Relaxed point defects in Nd3InSe6 (P21212)

Each is one defect in a periodic cell, named by the atoms that it adds and removes. Nearby atoms may have rearranged, and its site needn't be the most stable one. Unless it was free, the lattice is the bulk crystal's, which may come from another functional.

Nd in place of one Se atom (In12Nd37Se71, charge +2, atomic moments summing to 0.4 μB), relaxed in r2SCAN:
120
Lattice="0 0 12.4576 14.3919 0 0 0 17.6411 0" pbc="T T T"
In 7.367 8.857 0.604
Se 5.565 10.883 0.803
Nd 3.48 6.666 0.862
Nd 2.596 11.505 0.87
In 7.188 0.018 1.017
Se 4.457 0.323 1.033
Se 9.781 3.808 1.045
Nd 0.493 3.895 1.006
Se 5.541 4.275 1.004
Se 8.805 13.276 1.045
Nd 13.817 13.703 1.019
Se 4.596 13.875 1.032
Se 9.901 17.308 1.035
Se 12.929 1.542 1.068
Nd 11.678 6.355 1.071
Se 8.73 6.751 1.054
Se 0.398 7.04 1.078
Se 14.166 10.6 1.093
Nd 10.795 10.679 1.055
Se 1.401 16.073 1.083
Se 7.475 1.798 3.108
Se 1.518 1.949 3.077
Nd 10.769 1.876 3.126
Nd 4.42 2.504 3.109
Se 12.739 4.482 3.088
Nd 7.747 4.781 3.105
Se 2.519 4.939 3.08
Se 5.593 7.006 3.093
Se 11.556 8.542 3.093
In 1.114 8.969 3.086
Nd 4.908 9.562 3.104
Se 8.21 10.221 3.104
Se 11.754 12.618 3.09
Nd 6.64 12.908 3.111
Se 1.625 13.176 3.093
Nd 9.912 15.114 3.112
Se 12.801 15.643 3.081
Nd 3.568 15.784 3.133
Se 6.88 15.867 3.11
In 14.359 17.619 3.606
Nd 11.679 6.353 5.109
Se 0.402 7.039 5.092
Se 14.165 10.601 5.089
Nd 10.796 10.683 5.124
In 7.189 0.02 5.199
Se 4.458 0.324 5.194
Se 12.929 1.541 5.227
Se 9.779 3.806 5.179
Nd 0.493 3.894 5.153
Se 5.54 4.273 5.205
Se 8.734 6.746 5.155
Se 8.806 13.28 5.175
Nd 13.816 13.705 5.154
Se 4.596 13.881 5.203
Se 1.4 16.075 5.229
Se 9.902 17.308 5.19
Nd 3.479 6.651 5.31
Nd 2.587 11.515 5.32
Se 5.561 10.892 5.401
In 7.388 8.875 5.546
Se 1.53 1.953 7.224
Se 12.749 4.532 7.212
Se 5.806 7.302 7.248
Se 11.686 8.514 7.218
In 0.034 8.816 7.199
Se 2.759 9.133 7.207
Se 11.817 12.592 7.203
Se 12.809 15.646 7.228
Se 7.496 1.817 7.272
Nd 10.757 1.888 7.276
Nd 4.448 2.507 7.286
Se 2.55 4.92 7.343
Nd 7.75 4.859 7.273
Se 8.61 10.407 7.309
Nd 6.65 12.875 7.325
Se 1.604 13.244 7.308
Nd 9.932 15.108 7.253
Nd 3.574 15.801 7.288
Se 6.894 15.854 7.273
In 14.349 17.638 7.748
In 7.214 0.013 9.336
Se 4.466 0.317 9.344
Se 9.784 3.821 9.341
Nd 0.474 3.888 9.31
Se 5.551 4.357 9.334
Nd 11.683 6.287 9.318
Se 8.777 6.827 9.332
Se 0.313 7.018 9.315
Nd 3.544 6.954 9.316
In 7.122 8.785 9.295
Se 14.106 10.63 9.319
Nd 10.922 10.692 9.32
Se 5.627 10.872 9.333
Nd 2.716 11.342 9.324
Se 8.869 13.291 9.335
Nd 13.803 13.718 9.317
Se 4.576 13.856 9.344
Se 9.922 17.298 9.342
Se 12.919 1.552 9.373
Se 1.39 16.106 9.388
Se 2.551 4.919 11.288
Se 8.613 10.41 11.341
Se 1.604 13.238 11.341
Se 7.496 1.814 11.402
Nd 10.761 1.886 11.434
Se 1.529 1.956 11.388
Nd 4.448 2.508 11.393
Se 12.747 4.53 11.423
Nd 7.752 4.858 11.398
Se 5.804 7.297 11.387
Se 11.686 8.515 11.422
In 0.033 8.818 11.435
Se 2.757 9.131 11.424
Se 11.815 12.589 11.438
Nd 6.651 12.872 11.357
Nd 9.933 15.104 11.432
Se 12.809 15.647 11.398
Nd 3.577 15.794 11.436
Se 6.896 15.852 11.403
In 14.371 17.624 11.915

Nd in place of one Se atom (In12Nd37Se71, charge +4, atomic moments summing to 0.6 μB), loosely relaxed in r2SCAN:
120
Lattice="0 0 12.4576 14.3919 0 0 0 17.6411 0" pbc="T T T"
In 7.226 8.88 0.479
Nd 0.338 4.247 0.829
Nd 3.652 7.055 0.931
Nd 11.586 6.373 1.037
Se 14.104 10.645 1.048
Nd 10.817 10.731 1.019
Se 4.412 0.355 1.093
Se 13.139 1.55 1.079
Se 9.785 3.873 1.068
Se 5.522 4.378 1.119
Se 8.711 6.887 1.084
Se 0.356 7.095 1.08
Se 5.644 10.788 1.088
Nd 2.749 11.369 1.056
Se 8.843 13.32 1.076
Nd 13.845 13.657 1.071
Se 4.668 13.797 1.089
Se 1.486 15.913 1.067
Se 10.074 17.342 1.071
In 7.405 17.601 1.052
Nd 1.588 0.997 1.54
Se 2.209 3.499 2.995
Se 7.723 1.806 3.135
Nd 10.832 1.982 3.145
Se 12.739 4.542 3.101
Se 5.68 7.215 3.104
Se 11.671 8.514 3.118
Se 2.722 9.133 3.128
Se 8.64 10.387 3.061
Se 11.819 12.602 3.118
Se 6.884 15.871 3.13
Nd 4.929 2.382 3.215
Nd 7.765 4.952 3.154
In 14.383 8.899 3.155
Nd 6.688 12.728 3.162
Se 1.651 13.135 3.16
Nd 9.927 15.08 3.163
Nd 3.667 15.589 3.196
Se 12.793 15.572 3.158
In 14.167 17.576 3.875
In 7.18 8.835 4.61
Se 0.373 6.987 5.136
Se 4.441 0.299 5.226
Se 9.759 3.855 5.228
Se 5.514 4.38 5.203
Nd 11.619 6.332 5.18
Se 8.721 6.883 5.234
Se 14.105 10.641 5.235
Nd 10.805 10.73 5.173
Se 5.649 10.79 5.234
Nd 2.755 11.377 5.218
Se 8.838 13.324 5.235
Nd 13.838 13.685 5.227
Se 9.946 17.333 5.227
Se 12.928 1.655 5.335
Nd 0.435 4.013 5.293
Nd 3.622 7.074 5.292
Se 4.66 13.813 5.275
Se 1.449 16.089 5.328
In 7.231 17.593 5.263
Se 2.565 5.043 7.234
Se 11.681 8.516 7.238
Se 8.664 10.406 7.235
Se 7.463 1.831 7.287
Nd 10.631 1.903 7.323
Se 1.539 2.054 7.274
Nd 4.447 2.562 7.295
Se 12.678 4.516 7.303
Nd 7.707 4.925 7.297
Se 5.747 7.294 7.26
In 0.007 8.828 7.271
Se 2.725 9.179 7.292
Nd 6.685 12.737 7.322
Se 11.819 12.665 7.269
Se 1.665 13.204 7.291
Nd 9.928 15.121 7.311
Se 12.83 15.66 7.298
Se 6.892 15.838 7.333
Nd 3.694 15.745 7.357
In 0.096 17.593 7.492
In 7.222 8.883 8.826
Se 12.966 1.609 9.328
Nd 0.515 4.053 9.297
Nd 11.58 6.362 9.315
Se 0.285 7.045 9.342
Nd 3.569 6.978 9.326
Se 14.098 10.663 9.329
Nd 10.836 10.751 9.319
In 7.183 0.032 9.396
Se 4.46 0.356 9.404
Se 9.709 3.839 9.389
Se 5.539 4.361 9.366
Se 8.702 6.865 9.383
Se 5.644 10.816 9.393
Nd 2.751 11.402 9.358
Se 8.845 13.33 9.384
Nd 13.847 13.701 9.363
Se 4.652 13.837 9.403
Se 1.401 16.141 9.424
Se 9.908 17.354 9.406
In 14.197 0.052 11.094
Se 12.634 4.54 11.347
Se 1.548 2.062 11.363
Nd 4.515 2.614 11.445
Se 2.581 5.059 11.421
Se 5.751 7.296 11.366
Se 11.683 8.519 11.425
In 0.006 8.898 11.399
Se 2.729 9.175 11.411
Se 8.657 10.408 11.358
Se 11.825 12.643 11.435
Se 1.654 13.154 11.436
Se 7.484 1.835 11.502
Nd 10.758 1.965 11.454
Nd 7.716 4.93 11.472
Nd 6.681 12.74 11.472
Nd 9.929 15.098 11.455
Se 12.825 15.594 11.474
Nd 3.664 15.687 11.479
Se 6.878 15.858 11.486

In in place of one Se atom (In13Nd36Se71, charge +1), relaxed in r2SCAN:
120
Lattice="0 0 12.4576 14.3919 0 0 0 17.6411 0" pbc="T T T"
In 7.186 8.824 0.428
Nd 0.512 4.022 0.905
Se 13.109 1.543 1.034
Nd 11.628 6.308 1.031
Nd 3.543 6.888 1.039
Se 0.292 7.03 1.048
Nd 10.826 10.737 1.026
Se 1.513 16.224 0.956
Se 4.561 0.275 1.085
Se 9.784 3.834 1.082
Se 5.53 4.338 1.075
Se 8.712 6.851 1.074
Se 14.099 10.661 1.052
Se 5.662 10.79 1.083
Nd 2.749 11.36 1.054
Se 8.863 13.33 1.086
Se 4.639 13.809 1.09
Nd 13.86 13.751 1.089
Se 10.005 17.348 1.068
In 7.312 17.626 1.077
In 1.738 1.193 1.821
Se 7.506 1.824 3.139
Nd 4.511 2.516 3.115
Se 12.751 4.47 3.095
Se 5.694 7.205 3.085
Se 11.661 8.501 3.11
In 14.379 8.859 3.12
Se 2.712 9.121 3.126
Se 8.653 10.401 3.082
Se 11.837 12.641 3.113
Se 1.657 13.185 3.125
Nd 10.826 1.911 3.155
Se 2.463 4.754 3.162
Nd 7.724 4.889 3.153
Nd 6.687 12.76 3.159
Nd 10.007 15.113 3.164
Nd 3.629 15.679 3.189
Se 12.893 15.712 3.187
Se 6.923 15.835 3.158
In 0.104 0.096 3.833
In 7.166 8.817 4.587
In 7.188 0 5.208
Se 4.414 0.334 5.194
Se 9.757 3.836 5.217
Se 5.518 4.328 5.213
Nd 11.612 6.31 5.174
Nd 3.525 6.889 5.173
Se 8.705 6.856 5.224
Se 0.274 7.02 5.194
Se 14.095 10.639 5.202
Nd 10.823 10.738 5.172
Se 5.658 10.795 5.223
Nd 2.745 11.359 5.207
Se 8.868 13.322 5.223
Nd 13.848 13.707 5.216
Se 4.646 13.805 5.248
Se 9.919 17.337 5.229
Se 12.907 1.622 5.32
Nd 0.424 4.014 5.258
Se 1.467 15.992 5.396
Se 1.535 2.018 7.182
Se 5.704 7.227 7.215
Se 8.659 10.412 7.228
Se 7.474 1.815 7.286
Nd 10.697 1.902 7.319
Nd 4.447 2.539 7.295
Se 12.681 4.525 7.284
Nd 7.698 4.888 7.295
Se 2.547 5.003 7.269
Se 11.659 8.511 7.257
In 14.39 8.836 7.28
Se 2.721 9.143 7.267
Se 11.817 12.654 7.274
Nd 6.681 12.75 7.307
Se 1.668 13.119 7.307
Nd 9.925 15.121 7.304
Se 12.83 15.643 7.299
Nd 3.661 15.717 7.346
Se 6.891 15.842 7.298
In 0.067 17.596 7.601
In 7.182 8.825 8.714
Se 12.962 1.549 9.346
Nd 0.501 3.984 9.289
Nd 11.609 6.338 9.34
Nd 3.553 6.947 9.325
Se 0.28 7.03 9.349
Nd 10.825 10.741 9.329
In 7.198 0.012 9.379
Se 4.476 0.323 9.378
Se 9.747 3.845 9.385
Se 5.521 4.326 9.38
Se 8.693 6.855 9.376
Se 14.092 10.634 9.363
Se 5.661 10.783 9.379
Nd 2.747 11.35 9.373
Se 8.855 13.316 9.376
Nd 13.863 13.684 9.356
Se 4.646 13.792 9.395
Se 1.415 16.102 9.414
Se 9.917 17.339 9.391
Se 1.547 2.004 11.212
In 14.258 0.061 11.406
Se 12.713 4.517 11.389
Se 2.569 5.006 11.399
Se 5.7 7.223 11.407
Se 11.661 8.513 11.429
In 14.39 8.844 11.436
Se 2.722 9.143 11.441
Se 8.658 10.411 11.383
Se 11.827 12.651 11.437
Se 12.823 15.606 11.429
Nd 3.696 15.731 11.446
Se 7.487 1.816 11.463
Nd 10.792 1.957 11.458
Nd 4.445 2.542 11.469
Nd 7.71 4.886 11.457
Nd 6.68 12.745 11.469
Se 1.66 13.185 11.458
Nd 9.922 15.101 11.452
Se 6.919 15.83 11.457

In in place of one Se atom (In13Nd36Se71, charge +3), loosely relaxed in r2SCAN:
120
Lattice="0 0 12.4576 14.3919 0 0 0 17.6411 0" pbc="T T T"
In 7.189 8.838 0.383
Se 12.992 1.569 1.044
Nd 0.398 4.078 0.964
Nd 11.613 6.352 1.034
Nd 3.544 6.876 1.027
Se 0.293 7.028 1.048
Se 14.101 10.635 1.039
Nd 10.823 10.739 1.014
Nd 2.763 11.331 1.039
Se 1.512 15.984 0.978
Se 4.388 0.358 1.129
Se 9.762 3.869 1.084
Se 5.537 4.335 1.082
Se 8.71 6.886 1.077
Se 5.672 10.781 1.078
Se 8.861 13.342 1.077
Nd 13.866 13.66 1.051
Se 4.66 13.79 1.068
Se 10.016 17.341 1.064
In 7.351 17.626 1.08
In 1.656 0.852 1.736
Se 7.538 1.824 3.139
Nd 10.783 1.951 3.134
Se 12.734 4.505 3.115
Se 2.458 4.618 3.119
Se 5.686 7.199 3.081
Se 11.67 8.514 3.119
In 14.386 8.869 3.12
Se 2.717 9.097 3.118
Se 8.669 10.418 3.073
Nd 6.695 12.747 3.148
Se 11.837 12.671 3.105
Se 1.67 13.133 3.121
Se 12.909 15.68 3.106
Se 6.904 15.87 3.137
Nd 4.629 2.51 3.185
Nd 7.737 4.928 3.154
Nd 9.979 15.121 3.154
Nd 3.677 15.604 3.174
In 14.351 0.01 3.896
In 7.176 8.825 4.545
In 7.202 0.002 5.23
Se 4.419 0.335 5.203
Se 12.989 1.691 5.239
Se 9.77 3.846 5.232
Se 5.546 4.335 5.231
Nd 11.618 6.331 5.191
Nd 3.542 6.895 5.175
Se 8.715 6.878 5.225
Se 0.294 7.023 5.188
Se 14.1 10.641 5.2
Nd 10.83 10.748 5.168
Se 5.668 10.79 5.213
Nd 2.758 11.344 5.198
Se 8.862 13.352 5.215
Nd 13.864 13.693 5.193
Se 9.945 17.357 5.216
Nd 0.46 4.075 5.304
Se 4.657 13.803 5.257
Se 1.476 16.051 5.292
Se 5.703 7.232 7.214
Se 8.673 10.428 7.216
Se 7.49 1.825 7.296
Nd 10.68 1.912 7.316
Se 1.538 2.032 7.258
Nd 4.464 2.541 7.303
Se 12.695 4.496 7.31
Nd 7.715 4.915 7.3
Se 2.564 5.003 7.279
Se 11.67 8.515 7.255
In 0.005 8.841 7.274
Se 2.725 9.137 7.258
Nd 6.689 12.746 7.301
Se 11.825 12.68 7.259
Se 1.682 13.177 7.272
Nd 9.936 15.133 7.302
Nd 3.678 15.731 7.341
Se 12.856 15.677 7.26
Se 6.891 15.851 7.301
In 0.083 17.608 7.693
In 7.191 8.839 8.686
Nd 0.521 4.007 9.345
Nd 11.606 6.351 9.336
Se 0.281 7.021 9.343
Nd 3.557 6.958 9.329
Se 14.104 10.633 9.342
Nd 10.834 10.744 9.313
Nd 2.756 11.349 9.342
Nd 13.873 13.682 9.328
In 7.195 0.015 9.376
Se 4.463 0.341 9.388
Se 12.983 1.582 9.383
Se 9.741 3.845 9.38
Se 5.54 4.338 9.374
Se 8.699 6.877 9.378
Se 5.667 10.785 9.374
Se 8.846 13.343 9.37
Se 4.654 13.806 9.377
Se 1.421 16.11 9.439
Se 9.922 17.358 9.395
In 14.081 0.105 11.403
Nd 4.498 2.569 11.441
Se 12.692 4.525 11.392
Se 2.55 4.972 11.404
Se 5.692 7.22 11.404
Se 11.67 8.52 11.418
In 0.006 8.84 11.418
Se 2.724 9.132 11.424
Se 8.671 10.424 11.366
Se 11.826 12.646 11.415
Se 1.674 13.149 11.429
Nd 9.919 15.099 11.445
Se 12.825 15.562 11.433
Nd 3.69 15.704 11.433
Se 7.473 1.818 11.488
Nd 10.724 1.977 11.474
Nd 7.714 4.922 11.462
Nd 6.682 12.739 11.462
Se 6.878 15.868 11.481
Se 1.548 1.926 11.587

In in place of one Se atom (In13Nd36Se71, charge -1), relaxed in r2SCAN:
120
Lattice="0 0 12.4576 14.3919 0 0 0 17.6411 0" pbc="T T T"
In 7.203 8.86 0.378
Nd 0.628 3.865 1.033
Se 5.586 4.264 1.044
Nd 11.521 6.357 1.043
Nd 3.805 6.824 0.978
In 0.576 7.145 0.984
Se 5.647 10.794 1.037
Nd 10.85 10.774 0.99
Se 14.043 10.809 1.024
Nd 2.677 11.276 0.991
Nd 13.867 13.749 1.015
Se 4.477 0.307 1.064
Se 12.905 1.63 1.092
Se 9.767 3.84 1.069
Se 8.651 6.837 1.056
Se 8.849 13.337 1.051
Se 4.612 13.795 1.064
Se 1.484 16.053 1.105
Se 9.915 17.313 1.063
In 7.185 17.621 1.061
Se 12.83 4.652 3.042
Se 2.707 9.034 2.977
Se 8.62 10.462 3.037
Se 7.496 1.797 3.138
Se 1.542 1.931 3.137
Se 2.586 4.954 3.086
Se 5.776 7.216 3.131
In 14.163 8.839 3.101
Se 11.81 12.7 3.108
Nd 6.643 12.753 3.124
Se 1.673 13.149 3.096
Nd 9.943 15.11 3.144
Se 12.861 15.704 3.114
Se 6.899 15.818 3.14
Nd 10.738 1.893 3.152
Nd 4.444 2.512 3.151
Nd 7.715 4.871 3.157
Se 11.415 8.516 3.156
Nd 3.64 15.714 3.162
In 0 -0.001 3.831
In 7.256 8.841 4.612
Nd 3.534 6.913 5.126
Nd 10.802 10.754 5.142
Nd 2.734 11.297 5.118
Se 4.474 0.304 5.225
Se 12.897 1.642 5.226
Se 9.778 3.821 5.205
Nd 0.523 3.952 5.18
Se 5.542 4.294 5.214
Nd 11.65 6.314 5.189
Se 8.722 6.814 5.224
Se 0.274 6.968 5.212
Se 14.083 10.612 5.152
Se 5.648 10.774 5.188
Se 8.842 13.326 5.209
Nd 13.878 13.705 5.161
Se 4.629 13.79 5.218
Se 9.922 17.321 5.218
In 7.195 17.633 5.218
Se 1.481 16.027 5.266
Se 2.57 4.966 7.225
Se 5.713 7.203 7.203
Se 11.655 8.522 7.249
In 0.006 8.758 7.229
Se 2.733 9.137 7.213
Se 8.638 10.394 7.192
Se 11.839 12.66 7.236
Se 1.663 13.088 7.228
Se 7.495 1.809 7.295
Nd 10.757 1.923 7.318
Se 1.508 1.951 7.257
Nd 4.42 2.527 7.291
Se 12.71 4.483 7.269
Nd 7.721 4.868 7.289
Nd 6.66 12.742 7.272
Nd 9.958 15.099 7.287
Nd 3.646 15.709 7.308
Se 12.87 15.692 7.257
Se 6.909 15.822 7.287
In 14.387 0.006 7.984
In 7.17 8.781 8.718
Se 0.301 6.972 9.238
Nd 0.535 3.953 9.316
Nd 11.681 6.338 9.337
Se 8.745 6.827 9.308
Nd 3.529 6.923 9.299
Se 14.096 10.616 9.31
Nd 10.812 10.722 9.301
Se 5.684 10.795 9.333
Nd 2.763 11.307 9.338
Se 8.844 13.318 9.344
Nd 13.881 13.7 9.32
Se 4.474 0.301 9.359
Se 12.907 1.633 9.443
Se 9.809 3.831 9.415
Se 5.55 4.297 9.356
Se 4.635 13.799 9.364
Se 1.484 16.021 9.393
Se 9.924 17.317 9.365
In 7.195 17.632 9.36
Se 5.819 7.222 11.267
Se 7.501 1.799 11.444
Se 1.542 1.926 11.386
Nd 4.446 2.51 11.424
Nd 7.742 4.871 11.414
Se 2.587 4.953 11.365
Se 11.473 8.522 11.383
In 14.286 8.874 11.368
Se 2.839 9.125 11.374
Se 8.637 10.476 11.359
Se 11.819 12.689 11.352
Nd 6.645 12.759 11.435
Se 1.671 13.156 11.381
Nd 9.947 15.099 11.429
Se 12.862 15.702 11.389
Se 6.903 15.82 11.436
Nd 10.726 1.869 11.474
Se 12.893 4.72 11.51
Nd 3.638 15.722 11.465
In 14.382 0.007 12.111

In in place of one Se atom (In13Nd36Se71, charge +2, atomic moments summing to 0.6 μB), relaxed in r2SCAN:
120
Lattice="0 0 12.4576 14.3919 0 0 0 17.6411 0" pbc="T T T"
In 7.189 8.83 0.402
Nd 0.467 4.044 0.952
Nd 11.624 6.326 1.04
Nd 3.543 6.888 1.033
Se 14.099 10.649 1.048
Nd 10.823 10.732 1.02
Nd 2.756 11.349 1.048
Se 1.513 16.134 0.99
Se 4.511 0.315 1.083
Se 13.058 1.545 1.055
Se 9.776 3.851 1.083
Se 5.535 4.335 1.072
Se 8.713 6.868 1.076
Se 0.294 7.028 1.053
Se 5.666 10.785 1.079
Se 8.857 13.331 1.078
Nd 13.86 13.702 1.071
Se 4.648 13.802 1.076
Se 10.001 17.344 1.067
In 7.318 17.633 1.07
In 1.728 1.054 1.803
Se 7.52 1.825 3.138
Nd 10.799 1.934 3.145
Nd 4.558 2.52 3.139
Se 12.749 4.484 3.114
Se 5.69 7.199 3.081
Se 11.665 8.504 3.119
In 14.381 8.864 3.123
Se 2.714 9.113 3.124
Se 8.66 10.41 3.076
Se 11.83 12.64 3.11
Se 1.661 13.164 3.124
Se 12.867 15.663 3.149
Se 6.909 15.849 3.147
Se 2.469 4.72 3.151
Nd 7.732 4.906 3.152
Nd 6.687 12.75 3.153
Nd 9.971 15.107 3.158
Nd 3.66 15.642 3.181
In 14.353 0.032 3.824
In 7.168 8.82 4.552
In 7.195 0.003 5.215
Se 4.414 0.335 5.189
Se 9.766 3.841 5.227
Se 5.534 4.33 5.216
Nd 11.615 6.32 5.188
Nd 3.534 6.895 5.176
Se 8.708 6.869 5.222
Se 0.284 7.023 5.198
Se 14.097 10.641 5.205
Nd 10.823 10.737 5.172
Se 5.661 10.789 5.218
Nd 2.75 11.352 5.203
Se 8.86 13.33 5.221
Nd 13.851 13.695 5.207
Se 9.933 17.346 5.219
Se 12.948 1.655 5.288
Nd 0.446 4.049 5.292
Se 4.648 13.802 5.252
Se 1.459 16.042 5.329
Se 1.541 2.027 7.227
Se 5.704 7.228 7.215
Se 8.666 10.422 7.227
Se 7.485 1.822 7.287
Nd 10.695 1.905 7.32
Nd 4.46 2.54 7.288
Se 12.693 4.508 7.303
Nd 7.711 4.902 7.295
Se 2.559 5.005 7.278
Se 11.664 8.51 7.262
In 0.001 8.839 7.283
Se 2.721 9.144 7.266
Nd 6.682 12.747 7.305
Se 11.818 12.664 7.267
Se 1.67 13.154 7.289
Nd 9.929 15.125 7.299
Nd 3.662 15.722 7.337
Se 12.839 15.656 7.279
Se 6.889 15.846 7.295
In 0.083 17.595 7.621
In 7.186 8.832 8.697
Nd 0.521 3.986 9.33
Nd 11.613 6.34 9.343
Nd 3.556 6.956 9.329
Nd 10.828 10.742 9.324
Nd 13.862 13.687 9.345
In 7.201 0.012 9.371
Se 4.471 0.333 9.375
Se 12.981 1.556 9.37
Se 9.752 3.845 9.383
Se 5.536 4.334 9.368
Se 8.699 6.866 9.375
Se 0.283 7.023 9.353
Se 14.098 10.637 9.357
Se 5.661 10.784 9.377
Nd 2.75 11.354 9.359
Se 8.85 13.33 9.37
Se 4.645 13.801 9.385
Se 1.417 16.109 9.424
Se 9.924 17.345 9.389
In 14.181 0.079 11.402
Se 1.553 1.972 11.4
Nd 4.49 2.556 11.437
Se 12.712 4.515 11.402
Se 2.562 4.991 11.406
Se 5.698 7.221 11.403
Se 11.666 8.512 11.427
In 0.002 8.842 11.43
Se 2.723 9.142 11.434
Se 8.663 10.418 11.374
Se 11.826 12.646 11.429
Se 1.663 13.175 11.448
Nd 9.919 15.099 11.449
Se 12.823 15.585 11.438
Nd 3.689 15.724 11.44
Se 7.495 1.822 11.464
Nd 10.763 1.963 11.467
Nd 7.718 4.906 11.457
Nd 6.679 12.745 11.462
Se 6.902 15.847 11.46

In in place of one Nd atom (In13Nd35Se72, charge -2), relaxed in r2SCAN:
120
Lattice="0 0 12.4576 14.3919 0 0 0 17.6411 0" pbc="T T T"
In 7.19 0.014 1.033
Se 4.47 0.328 1.033
Se 9.802 3.791 1.036
Nd 0.593 3.98 1.017
Se 5.644 4.296 1.028
Nd 11.671 6.271 1.021
Se 8.777 6.821 1.031
In 3.65 6.873 1.023
Se 0.189 7.008 1.02
In 7.033 8.725 0.996
Se 14.055 10.638 1.021
Nd 10.745 10.671 1.022
Se 5.594 10.846 1.03
Nd 2.686 11.324 1.026
Se 8.809 13.279 1.034
Nd 13.823 13.689 1.016
Se 4.577 13.831 1.035
Se 9.918 17.299 1.033
Se 12.995 1.537 1.061
Se 1.386 16.108 1.066
Se 7.523 1.803 3.124
Nd 10.802 1.879 3.121
Se 1.57 1.992 3.077
Nd 4.482 2.581 3.104
Se 12.765 4.453 3.096
Nd 7.775 4.897 3.12
Se 11.667 8.494 3.114
In 0.023 8.816 3.094
Se 8.562 10.317 3.105
Se 11.766 12.625 3.091
Nd 6.623 12.745 3.115
Se 1.617 13.197 3.093
Nd 9.903 15.083 3.109
Se 12.802 15.633 3.083
Nd 3.589 15.764 3.122
Se 6.883 15.823 3.104
Se 2.598 4.956 3.171
Se 5.893 7.356 3.198
Se 2.698 9.247 3.184
In 0.001 17.633 3.412
Nd 3.598 6.953 5.139
In 7.187 8.791 5.129
In 7.197 -0.001 5.181
Se 4.476 0.347 5.186
Se 13.001 1.51 5.213
Se 9.81 3.782 5.186
Nd 0.582 3.926 5.163
Se 5.599 4.363 5.194
Nd 11.712 6.263 5.177
Se 8.852 6.804 5.224
Se 0.319 7.014 5.183
Se 14.04 10.645 5.179
Nd 10.76 10.689 5.171
Se 5.608 10.851 5.205
Nd 2.704 11.393 5.184
Se 8.815 13.288 5.183
Nd 13.816 13.694 5.165
Se 4.59 13.865 5.191
Se 1.388 16.118 5.215
Se 9.924 17.292 5.187
Se 1.595 1.996 7.243
Se 2.615 5.025 7.244
Se 2.717 9.168 7.246
Se 1.597 13.203 7.247
Se 12.809 15.637 7.24
Se 7.516 1.81 7.257
Nd 10.804 1.877 7.27
Nd 4.489 2.574 7.264
Se 12.777 4.456 7.252
Nd 7.785 4.891 7.262
Se 5.822 7.332 7.253
Se 11.679 8.49 7.25
In -0.001 8.847 7.253
Se 8.563 10.318 7.252
Se 11.765 12.632 7.252
Nd 6.63 12.761 7.261
Nd 9.909 15.084 7.263
Nd 3.59 15.776 7.276
Se 6.886 15.832 7.258
In 0.004 17.639 7.584
In 7.196 -0.001 9.335
Se 4.474 0.346 9.34
Se 9.816 3.781 9.341
Nd 0.585 3.924 9.326
Se 5.598 4.364 9.326
Nd 11.711 6.265 9.325
Se 8.855 6.806 9.29
Se 0.318 7.007 9.318
In 7.176 8.783 9.33
Se 14.039 10.649 9.326
Nd 10.756 10.683 9.331
Se 5.61 10.854 9.314
Nd 2.707 11.395 9.317
Se 8.816 13.288 9.337
Nd 13.816 13.697 9.322
Se 4.592 13.866 9.337
Se 9.923 17.292 9.336
Se 12.997 1.516 9.361
Nd 3.589 6.953 9.357
Se 1.39 16.118 9.367
Se 2.6 4.954 11.322
Se 5.902 7.353 11.293
Se 2.697 9.249 11.314
Se 7.523 1.798 11.398
Nd 10.8 1.88 11.427
Se 1.572 1.994 11.411
Nd 4.484 2.581 11.418
Se 12.768 4.455 11.402
Nd 7.781 4.893 11.398
Se 11.667 8.494 11.393
In 0.022 8.817 11.406
Se 8.558 10.309 11.408
Se 11.769 12.622 11.407
Nd 6.626 12.747 11.409
Se 1.615 13.195 11.404
Nd 9.905 15.08 11.419
Se 12.805 15.636 11.399
Nd 3.589 15.763 11.431
Se 6.885 15.828 11.416
In 14.387 -0.001 11.75
